Relaxed structures: Pnnm RuAs2(010) on Fm-3m CaF2(110)

4 cells of RuAs2(010) on 3 of CaF2(110), with [100] along [001]; the film is strained by +0.0% and −3.8% in the plane and +0.5% along its normal. The learned potential PET-MAD placed the film on the substrate, for up to three pairs of terminations. DFT then relaxed up to 6 Å on each side of the interface, with the rest of the substrate held and the rest of the film rigid, and the same atoms of each slab alone.

The interface (64 As, 30 Ca, 60 F and 32 Ru atoms), relaxed in r2SCAN+rVV10:
186
Lattice="0 5.4269 0 -11.5121 0 0 0 0 57.6" pbc="T T F"
F -11.509 1.426 7.036
F -7.672 1.426 7.036
F -3.835 1.426 7.036
F -11.509 4 7.044
F -7.671 4 7.044
F -3.834 4 7.044
Ca -9.591 2.713 7.224
Ca -5.753 2.713 7.224
Ca -1.916 2.713 7.224
Ca -11.511 0 8.895
Ca -7.673 0 8.895
Ca -3.836 0 8.895
F -9.591 1.349 8.999
F -5.754 1.349 8.999
F -1.917 1.349 8.999
F -9.591 4.078 9
F -5.754 4.078 9
F -1.916 4.078 9
F -11.511 1.355 10.882
F -7.673 1.355 10.882
F -3.836 1.355 10.882
Ca -9.593 2.713 10.918
Ca -5.755 2.713 10.918
Ca -1.918 2.713 10.918
F -7.674 4.071 10.883
F -3.836 4.071 10.883
F 0.001 4.071 10.883
Ca -7.675 0 12.812
Ca -3.837 0 12.812
Ca 0 0 12.812
F -9.593 1.357 12.812
F -5.756 1.357 12.812
F -1.919 1.357 12.812
F -9.593 4.07 12.812
F -5.756 4.07 12.812
F -1.919 4.07 12.812
F -7.675 1.357 14.731
F -3.837 1.357 14.731
F 0 1.357 14.731
Ca -9.593 2.713 14.731
Ca -5.756 2.713 14.731
Ca -1.919 2.713 14.731
F -7.675 4.07 14.731
F -3.837 4.07 14.731
F 0 4.07 14.731
Ca -7.675 0 16.649
Ca -3.837 0 16.649
Ca 0 0 16.649
F -9.593 1.357 16.649
F -5.756 1.357 16.649
F -1.919 1.357 16.649
F -9.593 4.07 16.649
F -5.756 4.07 16.649
F -1.919 4.07 16.649
F -7.675 1.357 18.568
F -3.837 1.357 18.568
F 0 1.357 18.568
Ca -9.593 2.713 18.568
Ca -5.756 2.713 18.568
Ca -1.919 2.713 18.568
F -7.675 4.07 18.568
F -3.837 4.07 18.568
F 0 4.07 18.568
F -5.755 1.35 20.49
F -1.919 1.347 20.49
F -9.595 1.351 20.49
F -9.594 4.063 20.475
F -5.755 4.063 20.477
F -1.919 4.06 20.481
Ca -11.511 5.418 20.458
Ca -7.675 5.42 20.454
Ca -3.839 5.417 20.458
F -11.504 4.051 22.35
F -7.676 4.058 22.339
F -11.508 1.353 22.39
F -7.675 1.363 22.38
F -3.841 1.351 22.392
Ca -1.918 2.698 22.448
F -3.844 4.05 22.353
Ca -9.591 2.708 22.453
Ca -5.759 2.706 22.452
Ca -7.676 0.002 24.153
F -9.577 4.148 24.215
F -5.776 4.147 24.211
F -1.915 4.145 24.186
Ca -11.503 5.419 24.164
Ca -3.844 5.416 24.166
F -9.593 1.327 24.415
F -5.756 1.326 24.415
F -1.919 1.319 24.409
As -10.649 4.227 27.127
As -7.733 4.233 27.112
As -4.822 4.226 27.131
As -1.984 4.228 27.147
Ru -9.179 2.485 28.109
Ru -6.292 2.484 28.113
Ru -3.41 2.467 28.167
Ru -0.552 2.47 28.161
As -10.618 0.607 28.83
As -7.736 0.615 28.82
As -4.855 0.606 28.834
As -1.98 0.597 28.858
As -9.175 3.325 30.278
As -6.297 3.325 30.281
As -3.419 3.323 30.314
As -0.541 3.323 30.31
Ru -10.61 5.122 31.127
Ru -7.736 5.121 31.118
Ru -4.862 5.122 31.129
Ru -1.98 5.124 31.143
As -9.173 1.483 31.956
As -6.299 1.482 31.957
As -3.421 1.478 31.972
As -0.538 1.479 31.97
As -10.614 4.213 33.397
As -7.736 4.213 33.397
As -4.858 4.213 33.397
As -1.98 4.213 33.397
Ru -9.175 2.405 34.234
Ru -6.297 2.405 34.234
Ru -3.419 2.405 34.234
Ru -0.541 2.405 34.234
As -10.614 0.598 35.072
As -7.736 0.598 35.072
As -4.858 0.598 35.072
As -1.98 0.598 35.072
As -9.174 3.311 36.509
As -6.296 3.311 36.509
As -3.418 3.311 36.509
As -0.54 3.311 36.509
Ru -10.613 5.118 37.347
Ru -7.735 5.118 37.347
Ru -4.857 5.118 37.347
Ru -1.979 5.118 37.347
As -9.174 1.498 38.185
As -6.296 1.498 38.185
As -3.418 1.498 38.185
As -0.54 1.498 38.185
As -10.614 4.213 39.622
As -7.736 4.213 39.622
As -4.858 4.213 39.622
As -1.98 4.213 39.622
Ru -9.175 2.405 40.46
Ru -6.297 2.405 40.46
Ru -3.419 2.405 40.46
Ru -0.541 2.405 40.46
As -10.614 0.598 41.298
As -7.736 0.598 41.298
As -4.858 0.598 41.298
As -1.98 0.598 41.298
As -9.174 3.311 42.735
As -6.296 3.311 42.735
As -3.418 3.311 42.735
As -0.54 3.311 42.735
Ru -10.613 5.118 43.573
Ru -7.735 5.118 43.573
Ru -4.857 5.118 43.573
Ru -1.979 5.118 43.573
As -9.174 1.498 44.411
As -6.296 1.498 44.411
As -3.418 1.498 44.411
As -0.54 1.498 44.411
As -10.611 4.199 45.833
As -7.732 4.199 45.833
As -4.854 4.199 45.833
As -1.976 4.199 45.833
Ru -9.171 2.415 46.672
Ru -6.293 2.415 46.672
Ru -3.415 2.415 46.672
Ru -0.537 2.415 46.672
As -10.611 0.61 47.492
As -7.732 0.61 47.492
As -4.854 0.61 47.492
As -1.976 0.61 47.492
As -9.168 3.341 48.959
As -6.29 3.341 48.959
As -3.412 3.341 48.959
As -0.534 3.341 48.959
Ru -10.612 5.192 49.671
Ru -7.734 5.192 49.671
Ru -4.856 5.192 49.671
Ru -1.978 5.192 49.671
As -9.171 1.525 50.662
As -6.293 1.525 50.662
As -3.415 1.525 50.662
As -0.537 1.525 50.662

The strained slab of Pnnm RuAs2(010) alone (64 As and 32 Ru atoms), relaxed in r2SCAN+rVV10:
96
Lattice="0 5.4269 0 -11.5121 0 0 0 0 38.4" pbc="T T F"
As -10.616 4.153 7.405
As -7.738 4.153 7.405
As -4.86 4.153 7.405
As -1.982 4.153 7.405
Ru -9.177 2.412 8.445
Ru -6.299 2.412 8.445
Ru -3.421 2.412 8.445
Ru -0.543 2.412 8.445
As -10.616 0.538 9.122
As -7.738 0.537 9.122
As -4.86 0.538 9.122
As -1.982 0.538 9.122
As -9.177 3.265 10.596
As -6.299 3.265 10.596
As -3.421 3.265 10.596
As -0.543 3.265 10.596
Ru -10.616 5.061 11.427
Ru -7.738 5.061 11.427
Ru -4.86 5.062 11.427
Ru -1.982 5.061 11.427
As -9.177 1.421 12.261
As -6.299 1.421 12.261
As -3.421 1.421 12.261
As -0.543 1.421 12.261
As -10.617 4.153 13.694
As -7.739 4.153 13.694
As -4.86 4.153 13.694
As -1.982 4.153 13.694
Ru -9.178 2.345 14.531
Ru -6.3 2.345 14.531
Ru -3.422 2.345 14.531
Ru -0.544 2.345 14.531
As -10.617 0.538 15.369
As -7.739 0.538 15.369
As -4.861 0.538 15.369
As -1.983 0.538 15.369
As -9.177 3.251 16.806
As -6.299 3.251 16.806
As -3.421 3.251 16.806
As -0.543 3.251 16.806
Ru -10.616 5.058 17.644
Ru -7.738 5.058 17.644
Ru -4.86 5.058 17.644
Ru -1.982 5.058 17.644
As -9.177 1.438 18.482
As -6.299 1.438 18.482
As -3.421 1.438 18.482
As -0.543 1.438 18.482
As -10.617 4.153 19.919
As -7.739 4.153 19.919
As -4.86 4.153 19.919
As -1.982 4.153 19.919
Ru -9.178 2.345 20.757
Ru -6.3 2.345 20.757
Ru -3.422 2.345 20.757
Ru -0.544 2.345 20.757
As -10.617 0.538 21.595
As -7.739 0.538 21.595
As -4.861 0.538 21.595
As -1.983 0.538 21.595
As -9.177 3.251 23.032
As -6.299 3.251 23.032
As -3.421 3.251 23.032
As -0.543 3.251 23.032
Ru -10.616 5.058 23.87
Ru -7.738 5.058 23.87
Ru -4.86 5.058 23.87
Ru -1.982 5.058 23.87
As -9.177 1.438 24.707
As -6.299 1.438 24.707
As -3.421 1.438 24.707
As -0.543 1.438 24.707
As -10.613 4.139 26.13
As -7.735 4.139 26.13
As -4.857 4.139 26.13
As -1.979 4.139 26.13
Ru -9.174 2.356 26.969
Ru -6.296 2.356 26.969
Ru -3.418 2.356 26.969
Ru -0.54 2.356 26.969
As -10.613 0.55 27.789
As -7.735 0.55 27.789
As -4.857 0.55 27.789
As -1.979 0.55 27.789
As -9.171 3.281 29.256
As -6.293 3.281 29.256
As -3.415 3.281 29.256
As -0.537 3.281 29.256
Ru -10.614 5.132 29.968
Ru -7.736 5.132 29.968
Ru -4.859 5.132 29.968
Ru -1.98 5.132 29.968
As -9.174 1.465 30.959
As -6.296 1.465 30.959
As -3.418 1.465 30.959
As -0.54 1.465 30.959
